Relaxed surfaces of Cd3Zr8N4Mg2Na2 (P3m1)

Miller indices refer to the conventional cell with roughly a = 3.3 Å, c = 38.8 Å. A slab's termination, or an adsorbate's site, needn't be the most stable one. Unless it was free, the lattice is the bulk crystal's, which may come from another functional.

A (0001) slab (3 Cd, 2 Mg, 4 N, 2 Na and 8 Zr atoms), relaxed in r2SCAN with the first 15 atoms held:
19
Lattice="3.3103 0 0 -1.6551 2.8668 0 0 0 50.6057" pbc="T T F"
Zr 0 1.911 12.973
N 0 0 14.199
Zr 1.655 0.956 15.397
Cd 0 1.911 17.888
Zr 1.655 0.956 20.38
N 0 0 21.588
Zr 0 1.911 22.797
Cd 1.655 0.956 25.289
Zr 0 1.911 27.781
N 0 0 28.99
Zr 1.655 0.956 30.198
Cd 0 1.911 32.69
Zr 1.655 0.956 35.183
N 0 0 36.381
Zr 0 1.911 37.606
Na 0 0 7.52
Mg 1.655 0.956 10.407
Mg 1.655 0.956 40.173
Na 0 1.911 43.092

A (10-11) slab (12 Cd, 8 Mg, 16 N, 8 Na and 32 Zr atoms), relaxed in r2SCAN with the first 38 atoms held:
76
Lattice="3.3103 0 0 1.6551 38.9479 0 0 0 29.0295" pbc="T T F"
Zr 1.655 11.791 11.81
Cd 1.655 38.385 11.857
N 3.31 27.254 11.993
Zr 3.31 4.333 12.218
Na 1.655 17.276 12.215
N 3.31 34.624 12.537
Zr 3.31 9.304 12.585
Zr 1.655 25.961 12.856
Mg 3.31 14.283 12.952
N 1.655 3.057 13.082
Cd 1.655 30.864 13.218
N 1.655 10.429 13.626
Mg 3.31 23.33 13.62
Zr 1.655 35.759 13.579
Zr 3.31 1.782 13.946
Zr 3.31 28.309 13.988
Cd 3.31 6.677 14.308
Na 1.655 20.363 14.359
Zr 3.31 33.278 14.354
Zr 3.31 11.58 14.669
Cd 3.31 38.174 14.716
N 1.655 27.043 14.852
Zr 1.655 4.122 15.077
Na 3.31 17.065 15.074
Zr 1.655 9.093 15.444
N 1.655 34.413 15.396
Zr 3.31 25.75 15.715
Mg 1.655 14.072 15.811
N 3.31 2.846 15.941
Cd 3.31 30.653 16.077
Zr 3.31 35.548 16.438
N 3.31 10.218 16.485
Mg 1.655 23.119 16.479
Zr 1.655 1.571 16.805
Zr 1.655 28.098 16.847
Cd 1.655 6.466 17.167
Na 3.31 20.152 17.218
Zr 1.655 33.067 17.213
Cd 1.655 31.295 7.66
Zr 3.31 28.738 8.428
Cd 3.31 7.082 8.809
Zr 3.31 33.711 8.799
N 1.655 27.45 9.048
Zr 1.655 4.508 9.519
N 1.655 34.89 9.615
Zr 1.655 9.526 9.884
Zr 3.31 26.238 10.024
N 3.31 3.22 10.148
Cd 3.31 31.079 10.454
N 3.31 10.715 10.688
Mg 1.655 23.607 10.838
Zr 3.31 35.947 10.756
Zr 1.655 2.008 11.123
Zr 1.655 28.542 11.139
Na 3.31 20.643 11.155
Zr 1.655 33.481 11.499
Cd 1.655 6.88 11.558
Zr 1.655 11.402 17.525
Cd 1.655 37.972 17.463
N 3.31 26.885 17.786
Zr 3.31 3.898 17.9
Na 1.655 16.876 18.244
Zr 3.31 8.895 18.254
N 3.31 34.139 18.334
Zr 1.655 25.582 18.405
Mg 3.31 13.884 18.572
N 1.655 2.682 18.876
Zr 1.655 35.331 19.135
Mg 3.31 23.003 19.237
N 1.655 9.951 19.378
Zr 3.31 1.396 19.504
Zr 3.31 11.141 20.185
Cd 3.31 37.772 20.212
Na 1.655 20.07 20.472
Mg 1.655 13.565 21.266
Na 3.31 16.606 21.416

A (01-11) slab (12 Cd, 8 Mg, 16 N, 8 Na and 32 Zr atoms), relaxed in r2SCAN with the first 38 atoms held:
76
Lattice="3.3103 0 0 -1.6551 38.9479 0 0 0 29.0294" pbc="T T F"
Zr 1.655 26.946 11.81
Cd 1.655 0.352 11.857
N 0 11.484 11.993
Zr 0 34.403 12.218
N 0 4.113 12.537
Na 1.655 18.261 12.451
Zr 0 29.434 12.585
Zr 1.655 12.776 12.856
Mg 0 24.456 12.952
N 1.655 35.679 13.082
Cd 1.655 7.873 13.218
Zr 1.655 2.978 13.579
Mg 0 15.408 13.62
N 1.655 28.309 13.626
Zr 0 36.955 13.946
Zr 0 10.429 13.988
Na 1.655 21.629 14.119
Cd 0 32.059 14.308
Zr 0 5.459 14.354
Cd 0 0.563 14.716
Zr 0 27.157 14.669
N 1.655 11.695 14.852
Zr 1.655 34.614 15.077
Na 0 18.472 15.31
N 1.655 4.324 15.396
Zr 1.655 29.645 15.444
Zr 0 12.987 15.715
Mg 1.655 24.667 15.811
N 0 35.89 15.941
Cd 0 8.084 16.077
Zr 0 3.189 16.438
Mg 1.655 15.619 16.479
N 0 28.52 16.485
Zr 1.655 10.64 16.847
Zr 1.655 37.166 16.805
Na 0 21.84 16.978
Zr 1.655 5.67 17.213
Cd 1.655 32.27 17.167
Cd 1.655 7.455 7.687
Zr 0 10.021 8.427
Zr 0 5.028 8.799
Cd 0 31.652 8.804
N 1.655 11.305 9.052
Na 0 17.783 9.305
Zr 1.655 34.228 9.518
N 1.655 3.85 9.613
Zr 1.655 29.211 9.884
Zr 0 12.52 10.03
N 0 35.513 10.146
Cd 0 7.664 10.457
N 0 28.022 10.686
Zr 0 2.791 10.755
Mg 1.655 15.179 10.852
Na 0 21.555 10.918
Zr 1.655 10.202 11.135
Zr 1.655 36.728 11.123
Zr 1.655 5.257 11.499
Cd 1.655 31.857 11.555
Cd 1.655 0.764 17.462
Zr 1.655 27.33 17.52
N 0 11.847 17.792
Zr 0 34.838 17.9
Zr 0 29.849 18.248
N 0 4.598 18.335
Zr 1.654 13.138 18.41
Na 1.655 18.707 18.582
Mg 0 24.835 18.62
N 1.655 36.054 18.876
Zr 1.655 3.407 19.135
Mg 0 15.673 19.179
N 1.655 28.797 19.369
Zr 0 37.34 19.503
Cd 0 0.964 20.207
Na 1.655 22.108 20.19
Zr 0 27.608 20.182
Mg 1.656 25.256 21.324

A (10-10) slab (12 Cd, 8 Mg, 16 N, 8 Na and 32 Zr atoms), relaxed in r2SCAN with the first 31 atoms held:
76
Lattice="3.3103 0 0 0 38.8422 0 0 0 28.3784" pbc="T T F"
N 0 3.701 12.278
N 0 11.092 12.278
Na 0 21.053 12.278
N 0 27.752 12.278
N 0 35.141 12.278
Zr 1.655 2.492 13.234
Cd 1.655 7.401 13.234
Zr 1.655 12.317 13.234
Na 1.655 17.817 13.234
Zr 1.655 26.526 13.234
Cd 1.655 31.441 13.234
Zr 1.655 36.35 13.234
Cd 0 0 14.189
Zr 0 4.909 14.189
Zr 0 9.893 14.189
Mg 0 14.886 14.189
Mg 0 23.958 14.189
Zr 0 28.95 14.189
Zr 0 33.933 14.189
N 1.655 3.701 15.145
N 1.655 11.092 15.145
Na 1.655 21.053 15.145
N 1.655 27.752 15.145
N 1.655 35.141 15.145
Zr 0 2.492 16.1
Cd 0 7.401 16.1
Zr 0 12.317 16.1
Na 0 17.817 16.1
Zr 0 26.526 16.1
Cd 0 31.441 16.1
Zr 0 36.35 16.1
Cd 1.655 7.387 7.683
Cd 1.655 31.454 7.692
Zr 0 4.885 8.618
Zr 0 9.891 8.613
Zr 0 28.95 8.614
Zr 0 33.96 8.618
N 1.655 3.65 9.343
N 1.655 11.126 9.33
N 1.655 27.711 9.33
N 1.655 35.194 9.344
Na 0 17.48 10.048
Zr 0 2.512 10.405
Zr 0 12.264 10.395
Zr 0 26.576 10.395
Zr 0 36.332 10.406
Cd 0 7.394 10.463
Cd 0 31.448 10.466
Cd 1.655 0.001 11.337
Zr 1.655 4.918 11.327
Zr 1.655 9.874 11.328
Zr 1.655 28.967 11.329
Zr 1.655 33.925 11.326
Mg 1.655 14.849 11.424
Mg 1.655 24.009 11.409
Cd 1.655 0 16.943
Zr 1.655 4.893 17.021
Zr 1.655 9.89 17.011
Mg 1.655 14.886 16.968
Mg 1.655 23.95 16.996
Zr 1.655 28.947 17.016
Zr 1.655 33.949 17.021
N 0 3.753 18.085
N 0 11.023 18.064
N 0 27.816 18.063
N 0 35.09 18.085
Na 0 21.056 18.262
Zr 1.655 2.516 18.804
Zr 1.655 12.268 18.78
Zr 1.655 26.566 18.782
Zr 1.655 36.327 18.804
Na 1.655 17.844 19.459
Cd 0 0 19.692
Mg 0 14.765 19.67
Mg 0 24.089 19.83
Na 1.655 21.401 21.4

A (10-12) slab (12 Cd, 8 Mg, 16 N, 8 Na and 32 Zr atoms), relaxed in r2SCAN with the first 46 atoms held:
76
Lattice="3.3103 0 0 0 39.2631 0 0 0 30.5441" pbc="T T F"
Zr 0 1.07 11.781
N 1.655 9.717 12.091
Cd 1.655 37.728 12.362
Cd 0 5.926 12.498
Zr 1.655 25.264 12.454
N 0 33.927 12.767
Mg 0 22.585 13.025
Zr 1.655 3.322 13.079
Zr 0 10.789 13.215
Cd 1.655 30.127 13.172
Na 1.655 19.571 13.546
N 0 1.986 13.848
Zr 1.655 8.252 13.807
Zr 0 27.523 13.754
Zr 1.655 34.984 13.889
Na 0 16.23 14.019
Mg 1.655 13.191 14.536
N 1.655 26.198 14.524
Zr 0 32.452 14.481
Zr 1.655 0.651 14.617
N 0 9.299 14.927
Cd 0 37.309 15.198
Cd 1.655 5.507 15.334
Zr 0 24.846 15.29
N 1.655 33.509 15.603
Zr 0 2.903 15.915
Mg 1.655 22.166 15.861
Cd 0 29.709 16.008
Zr 1.655 10.371 16.052
Na 0 19.153 16.382
Zr 0 7.834 16.643
Zr 1.655 27.105 16.59
N 1.655 1.568 16.684
Zr 0 34.565 16.725
Na 1.655 15.811 16.855
Zr 1.655 32.034 17.317
Mg 0 12.772 17.372
N 0 25.78 17.36
Zr 0 0.232 17.453
N 1.655 8.88 17.763
Cd 1.655 36.891 18.034
Zr 1.655 24.427 18.126
Cd 0 5.089 18.17
N 0 33.09 18.439
Mg 0 21.748 18.697
Zr 1.655 2.484 18.751
Cd 1.655 30.961 7.661
Zr 0 28.355 8.247
N 1.655 27.023 8.766
Zr 0 33.288 8.973
Zr 0 25.748 9.655
Cd 1.655 6.317 9.773
N 1.655 34.405 9.872
Mg 1.655 23.061 10.256
Zr 0 3.694 10.385
Na 0 20.112 10.39
Cd 0 30.543 10.436
N 1.655 2.36 10.92
Zr 1.655 27.963 10.929
Zr 0 8.64 11.132
Zr 0 35.377 11.086
Zr 1.655 32.863 11.649
N 0 26.615 11.706
Zr 0 9.981 18.886
Zr 1.655 7.426 19.427
Zr 1.655 34.176 19.394
N 0 1.192 19.613
Na 1.655 18.753 19.721
Na 0 15.343 19.886
Mg 1.655 12.365 20.124
Zr 1.655 39.122 20.147
N 0 8.397 20.625
Cd 0 36.499 20.755
Zr 1.655 9.529 21.518
Mg 0 11.833 22.823
Na 1.655 14.826 22.968

A (01-12) slab (12 Cd, 8 Mg, 16 N, 8 Na and 32 Zr atoms), relaxed in r2SCAN with the first 47 atoms held:
76
Lattice="3.3103 0 0 0 39.2631 0 0 0 30.5439" pbc="T T F"
Zr 0 37.356 11.781
N 1.655 28.71 12.091
Cd 1.655 0.698 12.362
Zr 1.655 13.162 12.454
Cd 0 32.5 12.498
N 0 4.498 12.767
Mg 0 15.842 13.025
Na 1.655 22.083 13.069
Zr 1.655 35.104 13.079
Cd 1.655 8.298 13.172
Zr 0 27.637 13.215
Zr 0 10.904 13.754
Zr 1.655 30.175 13.807
N 0 36.439 13.848
Zr 1.655 3.442 13.889
Zr 0 5.973 14.481
N 1.655 12.229 14.524
Na 0 19.021 14.487
Mg 1.655 25.236 14.536
Zr 1.655 37.775 14.617
N 0 29.129 14.927
Cd 0 1.116 15.198
Zr 0 13.58 15.29
Cd 1.655 32.918 15.334
N 1.655 4.917 15.603
Mg 1.655 16.261 15.861
Na 0 22.502 15.905
Zr 0 35.523 15.915
Cd 0 8.717 16.008
Zr 1.655 28.055 16.052
Zr 1.655 11.322 16.59
Zr 0 30.593 16.643
Zr 0 3.861 16.725
N 1.655 36.858 16.684
Zr 1.655 6.392 17.317
Na 1.655 19.44 17.323
N 0 12.648 17.36
Mg 0 25.655 17.372
Zr 0 38.193 17.453
N 1.655 29.547 17.763
Cd 1.655 1.535 18.034
Zr 1.655 13.999 18.126
Cd 0 33.337 18.17
N 0 5.335 18.439
Mg 0 16.68 18.697
Na 1.655 22.921 18.741
Zr 1.655 35.941 18.751
Cd 1.655 7.472 7.675
Zr 0 10.079 8.246
N 1.655 11.413 8.766
Zr 0 5.138 8.974
Zr 0 12.689 9.653
Cd 1.655 32.109 9.778
N 1.655 4.02 9.872
Mg 1.655 15.367 10.264
Cd 0 7.886 10.438
Zr 0 34.733 10.384
Zr 1.655 10.467 10.927
N 1.655 36.065 10.919
Zr 0 3.049 11.086
Zr 0 29.786 11.132
Na 1.655 18.547 11.303
Zr 1.655 5.563 11.649
N 0 11.811 11.704
Zr 0 28.438 18.882
Zr 1.655 4.25 19.394
Zr 1.655 31 19.427
N 0 37.233 19.613
Mg 1.655 26.025 20.147
Zr 1.655 38.566 20.147
Na 0 19.824 20.493
N 0 30.033 20.62
Cd 0 1.927 20.755
Zr 1.655 28.901 21.516
Na 0 23.388 21.901
Mg 0 26.625 22.81

A (01-13) slab (12 Cd, 8 Mg, 16 N, 8 Na and 32 Zr atoms), relaxed in r2SCAN with the first 47 atoms held:
76
Lattice="3.3103 0 0 -1.6551 39.783 0 0 0 30.4586" pbc="T T F"
Zr 1.655 5.826 11.771
N 0 36.789 11.766
Zr 1.655 13.472 12.035
Na 1.655 22.414 12.013
Zr 1.655 30.538 12.172
Mg 0 16.186 12.413
Zr 1.655 38.176 12.438
Cd 1.655 1.033 12.832
N 0 4.853 12.965
Cd 1.655 8.672 13.098
Mg 1.655 25.664 13.251
N 0 29.574 13.364
Zr 0 11.312 13.492
Cd 1.655 33.383 13.499
Na 0 19.461 13.645
Zr 0 36.022 13.893
Zr 1.655 3.879 14.159
N 1.655 12.689 14.166
Zr 0 6.446 14.57
Zr 1.655 28.584 14.562
N 1.655 37.409 14.565
Zr 0 14.091 14.834
Na 0 23.034 14.812
Zr 0 31.158 14.971
Mg 1.655 16.806 15.212
Zr 0 38.796 15.237
Cd 0 1.653 15.631
N 1.655 5.472 15.764
Cd 0 9.292 15.897
Mg 0 26.284 16.05
N 1.655 30.194 16.163
Zr 1.655 11.932 16.291
Cd 0 34.003 16.298
Na 1.655 20.081 16.444
Zr 1.655 36.642 16.692
Zr 0 4.499 16.958
N 0 13.309 16.965
Zr 1.655 7.066 17.369
Zr 0 29.204 17.361
N 0 38.029 17.364
Zr 1.655 14.711 17.633
Na 1.655 23.654 17.611
Zr 1.655 31.777 17.77
Mg 0 17.426 18.011
Zr 1.655 39.416 18.036
Cd 1.655 2.272 18.43
N 0 6.092 18.563
Cd 1.655 7.457 7.698
Zr 0 10.098 8.058
N 1.655 11.464 8.482
Zr 0 5.21 9.137
Zr 0 12.8 9.275
Mg 1.655 15.517 9.697
N 1.655 4.16 10.111
Cd 0 8.063 10.407
Na 1.655 18.77 10.504
Zr 1.655 10.674 10.704
Cd 0 32.799 10.806
Zr 1.655 35.434 11.255
Zr 0 3.28 11.394
N 0 12.07 11.383
Mg 1.655 26.857 18.793
N 0 30.841 18.94
Cd 1.655 34.631 19.074
Zr 0 37.272 19.455
Zr 1.655 5.077 19.592
Na 0 20.661 19.574
Zr 1.655 29.8 20.162
N 1.655 38.616 20.248
Zr 0 32.402 20.516
Zr 1.655 0.193 20.695
Na 0 24.261 20.712
Cd 0 2.852 21.11
Mg 0 27.504 21.452
N 1.655 31.52 21.779
Zr 0 30.444 22.669

A (10-13) slab (12 Cd, 8 Mg, 16 N, 8 Na and 32 Zr atoms), relaxed in r2SCAN with the first 38 atoms held:
76
Lattice="3.3103 0 0 1.6551 39.783 0 0 0 28.9871" pbc="T T F"
Mg 1.655 12.261 11.779
N 3.31 8.351 11.892
Cd 1.655 4.54 12.027
Zr 3.31 26.613 12.021
Zr 3.31 1.901 12.422
N 1.655 25.236 12.695
Zr 1.655 34.044 12.688
N 1.655 0.514 13.093
Zr 1.655 9.34 13.09
Zr 3.31 31.478 13.098
Zr 3.31 23.832 13.363
Zr 3.31 6.767 13.499
Mg 1.655 21.119 13.741
Zr 1.655 38.911 13.765
Na 3.31 18.076 14.046
Cd 3.31 36.271 14.159
Na 1.655 14.71 14.279
N 1.655 32.451 14.292
Cd 3.31 28.632 14.425
Mg 3.31 11.641 14.578
N 1.655 7.731 14.691
Cd 3.31 3.921 14.826
Zr 1.655 25.993 14.82
Zr 1.655 1.281 15.221
N 3.31 24.616 15.494
Zr 3.31 33.425 15.487
Zr 3.31 8.72 15.889
Zr 1.655 30.858 15.897
N 1.655 39.677 15.892
Zr 1.655 23.213 16.162
Zr 1.655 6.148 16.298
Mg 3.31 20.499 16.54
Zr 3.31 38.291 16.564
Na 1.655 17.456 16.845
Cd 1.655 35.651 16.958
Na 3.31 14.09 17.078
N 3.31 31.831 17.091
Cd 1.655 28.012 17.224
Zr 3.31 32.654 7.767
N 1.655 33.741 8.632
Cd 3.31 29.76 8.806
Cd 3.31 5.118 9.384
Zr 1.655 27.221 9.368
Zr 1.655 2.456 9.758
N 3.31 25.846 9.797
Zr 3.31 34.624 9.912
N 3.31 1.094 10.21
Zr 1.655 32.058 10.293
Zr 1.655 24.508 10.591
Zr 1.655 7.377 10.845
Na 1.655 18.789 10.892
Mg 3.31 21.787 11.031
Zr 3.31 39.538 11.004
Na 3.31 15.247 11.051
Cd 1.655 36.882 11.367
N 3.31 33.071 11.504
Cd 1.655 29.253 11.691
Mg 1.655 11.059 17.3
N 3.31 7.091 17.471
Cd 1.655 3.3 17.606
Zr 3.31 25.377 17.591
Zr 3.31 0.658 17.981
Zr 1.655 32.807 18.139
N 1.655 24.045 18.356
Zr 1.655 8.135 18.684
Zr 3.31 22.676 18.801
N 3.31 39.098 18.775
Zr 3.31 5.535 19.052
Mg 1.655 20.01 19.246
Zr 1.655 37.742 19.229
Cd 3.31 35.08 19.578
Mg 3.31 10.457 19.975
Na 3.31 16.949 20.032
Na 1.655 13.478 20.232
N 1.655 6.427 20.311
Zr 3.31 7.512 21.196

A (01-14) slab (12 Cd, 8 Mg, 16 N, 8 Na and 32 Zr atoms), relaxed in r2SCAN with the first 35 atoms held:
76
Lattice="3.3103 0 0 0 40.4996 0 0 0 28.8314" pbc="T T F"
Mg 0 16.441 11.796
N 0 29.863 11.819
Zr 1.655 6.061 11.871
Zr 0 36.332 11.902
Mg 1.655 25.954 11.977
N 1.655 37.762 12.476
Na 0 19.793 12.799
Cd 1.655 8.992 12.999
N 0 5.173 13.13
Zr 1.655 28.958 13.083
Zr 0 39.192 13.051
Zr 0 11.653 13.21
Cd 1.655 1.353 13.262
Zr 0 31.553 13.313
Na 0 23.438 13.716
N 1.655 13.073 13.787
Zr 1.655 4.284 14.389
Zr 0 14.519 14.357
Cd 0 34.484 14.441
Mg 1.655 17.253 14.546
Zr 0 6.873 14.621
N 1.655 30.675 14.569
Mg 0 26.766 14.726
Zr 1.655 37.144 14.652
N 0 38.574 15.226
Na 1.655 20.605 15.549
Cd 0 9.804 15.748
Zr 0 29.769 15.832
Zr 1.655 40.003 15.8
N 1.655 5.984 15.88
Cd 0 2.165 16.011
Zr 1.655 12.465 15.959
Zr 1.655 32.365 16.062
N 0 13.885 16.536
Na 1.655 24.25 16.465
Cd 1.655 7.465 7.678
Zr 0 10.101 7.868
N 1.655 11.491 8.21
Zr 0 12.872 8.917
Mg 1.655 15.602 9.146
Zr 0 5.317 9.249
Cd 0 32.937 9.176
Zr 1.655 35.586 9.295
N 0 36.979 9.641
Na 1.655 18.897 9.696
N 1.655 4.378 10.304
Zr 1.655 38.363 10.33
Cd 0 8.215 10.358
Zr 1.655 10.844 10.48
Na 1.655 22.654 10.611
Cd 0 0.502 10.651
Zr 1.655 30.768 10.718
N 0 12.279 11.063
Zr 0 3.498 11.599
Zr 1.655 13.728 11.631
Cd 1.655 33.701 11.8
Zr 1.655 15.277 16.921
Zr 0 5.056 17.152
Cd 1.655 35.302 17.166
Mg 0 17.976 17.275
N 0 31.51 17.295
Zr 1.655 7.644 17.354
Mg 1.655 27.525 17.426
Zr 0 37.968 17.368
N 1.655 39.361 18.065
Zr 0 0.258 18.415
Na 0 21.376 18.632
Zr 1.655 30.555 18.584
N 0 6.85 18.69
Cd 1.655 2.85 18.8
Zr 0 33.175 18.76
Na 0 25.068 19.515
Zr 1.655 5.821 19.629
Mg 0 28.351 20.032
N 1.655 32.377 20.082
Zr 0 31.367 21.044

A (10-14) slab (12 Cd, 8 Mg, 16 N, 8 Na and 32 Zr atoms), relaxed in r2SCAN with the first 36 atoms held:
76
Lattice="3.3103 0 0 0 40.4996 0 0 0 27.3881" pbc="T T F"
Zr 0 38.56 11.429
Zr 1.655 8.295 11.461
N 0 32.08 11.508
Zr 0 25.601 11.588
Cd 1.655 35.9 11.64
Zr 0 5.701 11.691
N 1.655 24.181 12.165
Zr 0 22.734 12.735
Cd 0 2.769 12.819
Zr 1.655 32.969 12.767
N 1.655 6.579 12.947
Mg 1.655 20.001 12.924
Zr 1.655 0.109 13.03
Na 1.655 13.57 13.018
Na 0 16.945 13.018
Zr 0 30.379 12.999
Mg 0 10.488 13.105
N 0 39.178 13.604
Cd 0 27.449 14.127
Zr 0 7.484 14.211
Zr 1.655 37.749 14.178
Zr 1.655 24.789 14.338
N 1.655 31.268 14.258
Zr 1.655 4.889 14.441
Cd 0 35.088 14.389
N 0 23.369 14.915
Zr 1.655 21.923 15.484
Zr 0 32.157 15.516
Cd 1.655 1.957 15.568
N 0 5.768 15.697
Mg 0 19.19 15.674
Zr 1.655 29.568 15.748
Na 0 12.758 15.768
Na 1.655 16.133 15.768
Zr 0 39.797 15.779
Mg 1.655 9.677 15.854
Zr 0 31.925 7.757
Cd 0 28.964 8.595
N 1.655 32.948 8.698
Zr 1.655 26.394 8.986
Zr 1.655 6.426 9.193
N 0 24.992 9.317
Na 0 14.398 9.863
Na 1.655 17.899 9.915
Zr 1.655 23.602 10.016
Zr 0 33.741 10.036
Cd 1.655 3.469 10.055
N 0 7.427 10.12
Zr 1.655 31.152 10.237
Mg 0 20.86 10.265
Zr 0 0.866 10.414
Mg 1.655 11.443 10.579
N 1.655 39.961 10.755
Cd 1.655 28.257 11.445
N 1.655 38.354 16.341
Cd 1.655 26.6 16.737
Zr 0 36.92 16.918
Zr 1.655 6.752 16.951
Cd 1.655 34.294 17.032
Zr 0 23.975 17.057
N 0 30.45 17.055
Zr 0 4.115 17.231
N 1.655 22.599 17.735
Zr 0 21.204 18.082
Zr 1.655 31.368 18.122
Cd 0 1.107 18.177
Mg 1.655 18.515 18.342
N 1.655 5.011 18.494
Mg 0 8.966 18.459
Zr 1.655 38.96 18.487
Na 1.655 11.966 18.898
Na 0 15.423 18.922
N 0 37.575 19.179
Zr 0 6.006 19.456
Zr 1.655 36.188 19.53
Cd 0 33.547 19.653

A (01-15) slab (12 Cd, 8 Mg, 16 N, 8 Na and 32 Zr atoms), relaxed in r2SCAN with the first 31 atoms held:
76
Lattice="3.3103 0 0 -1.6551 41.4027 0 0 0 28.1358" pbc="T T F"
Cd 1.655 1.654 11.889
Zr 1.655 40.388 11.855
Zr 0 14.864 12.107
Mg 1.655 17.604 12.115
Zr 0 30.179 12.567
Zr 1.655 32.784 12.624
Zr 1.655 4.654 12.819
Zr 0 7.252 12.879
Na 1.655 21.016 12.893
Na 1.655 24.714 13.565
Cd 1.655 35.783 13.555
Zr 0 38.451 13.589
Cd 0 10.252 13.809
Zr 1.655 12.921 13.843
N 0 31.991 13.936
N 1.655 39.916 14.067
N 1.655 6.449 14.194
N 0 14.376 14.325
Mg 1.655 28.101 14.353
Zr 0 41.381 14.545
Cd 0 2.647 14.579
Zr 1.655 15.856 14.797
Mg 0 18.597 14.804
Zr 1.655 31.171 15.257
Zr 0 33.776 15.314
Zr 0 5.646 15.509
Zr 1.655 8.245 15.569
Na 0 22.008 15.582
Cd 0 36.775 16.244
Na 0 25.706 16.255
Zr 1.655 39.443 16.278
Zr 0 5.477 7.739
Cd 0 8.415 8.429
Cd 1.655 33.878 8.366
Zr 0 36.531 8.357
Zr 1.655 10.979 8.626
N 1.655 37.943 8.613
N 1.655 4.528 8.729
N 0 12.397 8.87
Zr 0 39.37 9.208
Cd 0 0.635 9.341
Zr 1.655 13.824 9.472
Mg 0 16.573 9.522
Na 0 19.905 9.86
Zr 0 3.714 10.068
Zr 0 31.825 10.073
Zr 1.655 6.338 10.209
Na 0 23.696 10.542
Zr 1.655 37.442 10.914
Cd 0 34.811 10.958
Cd 1.655 9.281 11.207
Zr 0 11.921 11.184
N 1.655 30.971 11.186
N 0 38.912 11.39
N 0 5.445 11.513
N 1.655 13.383 11.66
Mg 0 26.996 11.859
Cd 1.655 11.284 16.366
Zr 0 13.926 16.505
N 1.655 33.003 16.602
N 0 7.464 16.947
N 0 40.885 16.857
Mg 0 29.038 16.996
Zr 0 0.906 17.105
N 1.655 15.35 17.09
Cd 1.655 3.524 17.287
Zr 0 16.766 17.335
Mg 1.655 19.489 17.475
Zr 1.655 6.532 17.949
Zr 0 32.131 17.949
Zr 1.655 34.758 17.957
Na 1.655 22.98 18.599
Na 1.655 26.724 19.249
N 0 34.046 19.329
Mg 1.655 30.031 19.548
Zr 1.655 33.101 20.353
